Relaxed structures: Fm-3m CeO2(111) on Fm-3m BaSe(100)

5 cells of CeO2(111) on 3 of BaSe(100), with [1-21] along [001]; the film is strained by +3.4% and −0.5% in the plane and −1.3% along its normal. The learned potential PET-MAD placed the film on the substrate, for up to three pairs of terminations. DFT then relaxed up to 6 Å on each side of the interface, with the rest of the substrate held and the rest of the film rigid, and the same atoms of each slab alone.

The interface (18 Ba, 30 Ce, 60 O and 18 Se atoms), relaxed in r2SCAN+rVV10:
126
Lattice="4.6734 4.6734 0 -9.3468 4.6734 0 0 0 50.4" pbc="T T F"
Se 0.002 0.005 7.143
Se -4.672 4.679 7.143
Se 0.002 4.679 7.143
Ba -2.334 2.341 7.166
Ba 2.339 2.341 7.166
Ba -2.334 7.014 7.166
Ba 0.003 0.005 10.396
Se -2.335 2.343 10.401
Se 2.338 2.343 10.401
Ba -4.67 4.679 10.396
Ba 0.003 4.679 10.396
Se -2.335 7.017 10.401
Se 0 0 13.716
Ba -2.337 2.337 13.716
Ba 2.337 2.337 13.716
Se -4.673 4.673 13.716
Se 0 4.673 13.716
Ba -2.337 7.01 13.716
Ba 0 0 17.021
Se -2.337 2.337 17.021
Se 2.337 2.337 17.021
Ba -4.673 4.673 17.021
Ba 0 4.673 17.021
Se -2.337 7.01 17.021
Ba -2.357 2.293 20.333
Se -4.696 4.626 20.285
Se -0.027 4.64 20.31
Ba -7.025 6.976 20.325
Ba -2.366 6.965 20.338
Se -4.682 9.308 20.377
Se -2.466 2.287 23.639
Ba -4.719 4.576 23.564
Ba -0.061 4.638 23.592
Se -7.028 6.907 23.593
Se -2.402 6.85 23.699
Ba -4.647 9.284 23.689
O -4.313 4.635 26.216
O -0.309 5.325 26.218
O -3.542 8.525 26.29
O -1.389 1.6 26.52
O 2.193 2.64 26.687
Ce -3.622 2.246 27.039
Ce -2.793 6.064 27
Ce -6.565 5.165 27.144
Ce 0.066 3.213 27.24
Ce 3.772 4.184 27.294
O -1.253 7.57 27.738
O -2.142 3.905 27.804
O -4.854 6.683 27.911
O 1.586 4.853 28.012
O 0.672 1.046 28.08
O -3.742 2.351 29.367
O -6.463 5.061 29.407
O -2.75 6.017 29.392
O -0.019 3.245 29.474
O 3.746 4.123 29.525
Ce -2.188 3.866 30.184
Ce 1.56 4.799 30.247
Ce -4.935 6.624 30.214
Ce -1.221 7.568 30.161
Ce 0.649 1.034 30.27
O -1.571 1.672 30.988
O 2.188 2.569 30.999
O -4.332 4.465 30.979
O -0.607 5.425 30.976
O -3.383 8.186 30.977
O 0.617 1.013 32.534
O -2.187 3.817 32.534
O 1.552 4.752 32.534
O -4.991 6.621 32.534
O -1.252 7.556 32.534
Ce -1.561 1.638 33.302
Ce 2.178 2.573 33.302
Ce -4.365 4.442 33.302
Ce -0.626 5.377 33.302
Ce -3.43 8.181 33.302
O -3.739 2.264 34.07
O 0 3.198 34.07
O 3.738 4.133 34.07
O -6.543 5.068 34.07
O -2.804 6.002 34.07
O -1.564 1.636 35.623
O 2.175 2.571 35.623
O -4.368 4.44 35.623
O -0.629 5.375 35.623
O -3.433 8.179 35.623
Ce -3.742 2.261 36.391
Ce -0.003 3.196 36.391
Ce 3.736 4.131 36.391
Ce -6.546 5.065 36.391
Ce -2.807 6 36.391
O 0.623 1.017 37.159
O -2.181 3.821 37.159
O 1.558 4.756 37.159
O -4.985 6.626 37.159
O -1.247 7.56 37.159
O -3.764 2.239 38.707
O -0.025 3.173 38.707
O 3.714 4.108 38.707
O -6.568 5.043 38.707
O -2.829 5.978 38.707
Ce 0.596 0.989 39.465
Ce -2.208 3.793 39.465
Ce 1.531 4.728 39.465
Ce -5.012 6.597 39.465
Ce -1.273 7.532 39.465
O -1.587 1.609 40.242
O 2.151 2.544 40.242
O -4.391 4.414 40.242
O -0.653 5.348 40.242
O -3.457 8.152 40.242
O 0.565 0.957 41.733
O -2.24 3.761 41.733
O 1.499 4.696 41.733
O -5.043 6.565 41.733
O -1.305 7.5 41.733
Ce -1.592 1.601 42.52
Ce 2.147 2.536 42.52
Ce -4.396 4.405 42.52
Ce -0.657 5.34 42.52
Ce -3.461 8.144 42.52
O -3.833 2.166 43.242
O -0.094 3.101 43.242
O 3.644 4.036 43.242
O -6.637 4.97 43.242
O -2.898 5.905 43.242

The strained slab of Fm-3m CeO2(111) alone (30 Ce and 60 O atoms), relaxed in r2SCAN+rVV10:
90
Lattice="4.6734 4.6734 0 -9.3468 4.6734 0 0 0 30.24" pbc="T T F"
O -1.513 1.656 6.699
O 2.225 2.591 6.699
O -4.317 4.46 6.699
O -0.579 5.395 6.699
O -3.383 8.199 6.699
Ce -3.741 2.232 7.432
Ce -0.003 3.167 7.432
Ce 3.736 4.101 7.432
Ce -6.546 5.036 7.432
Ce -2.807 5.971 7.432
O 0.633 0.998 8.208
O -2.171 3.802 8.208
O 1.567 4.737 8.208
O -4.975 6.606 8.208
O -1.237 7.541 8.208
O -3.755 2.219 9.71
O -0.016 3.154 9.71
O 3.723 4.088 9.71
O -6.559 5.023 9.71
O -2.82 5.958 9.71
Ce 0.605 0.97 10.49
Ce -2.199 3.775 10.49
Ce 1.54 4.709 10.49
Ce -5.003 6.579 10.49
Ce -1.264 7.513 10.49
O -1.579 1.591 11.259
O 2.16 2.525 11.259
O -4.383 4.395 11.259
O -0.644 5.329 11.259
O -3.448 8.133 11.259
O 0.58 0.946 12.807
O -2.224 3.75 12.807
O 1.515 4.685 12.807
O -5.028 6.554 12.807
O -1.289 7.489 12.807
Ce -1.598 1.571 13.575
Ce 2.14 2.506 13.575
Ce -4.402 4.375 13.575
Ce -0.664 5.31 13.575
Ce -3.468 8.114 13.575
O -3.776 2.196 14.343
O -0.037 3.131 14.343
O 3.701 4.066 14.343
O -6.58 5 14.343
O -2.842 5.935 14.343
O -1.601 1.569 15.896
O 2.138 2.504 15.896
O -4.405 4.373 15.896
O -0.666 5.308 15.896
O -3.47 8.112 15.896
Ce -3.779 2.194 16.664
Ce -0.041 3.129 16.664
Ce 3.698 4.063 16.664
Ce -6.583 4.998 16.664
Ce -2.845 5.933 16.664
O 0.586 0.95 17.432
O -2.219 3.754 17.432
O 1.52 4.689 17.432
O -5.022 6.558 17.432
O -1.284 7.493 17.432
O -3.801 2.172 18.98
O -0.062 3.106 18.98
O 3.676 4.041 18.98
O -6.605 4.976 18.98
O -2.866 5.91 18.98
Ce 0.559 0.922 19.738
Ce -2.245 3.726 19.738
Ce 1.494 4.661 19.738
Ce -5.049 6.53 19.738
Ce -1.31 7.465 19.738
O -1.625 1.542 20.515
O 2.114 2.477 20.515
O -4.428 4.346 20.515
O -0.69 5.281 20.515
O -3.494 8.085 20.515
O 0.527 0.89 22.007
O -2.277 3.694 22.007
O 1.462 4.629 22.007
O -5.081 6.498 22.007
O -1.342 7.433 22.007
Ce -1.629 1.534 22.793
Ce 2.109 2.468 22.793
Ce -4.433 4.338 22.793
Ce -0.695 5.272 22.793
Ce -3.499 8.076 22.793
O -3.87 2.099 23.515
O -0.131 3.034 23.515
O 3.607 3.968 23.515
O -6.674 4.903 23.515
O -2.936 5.838 23.515
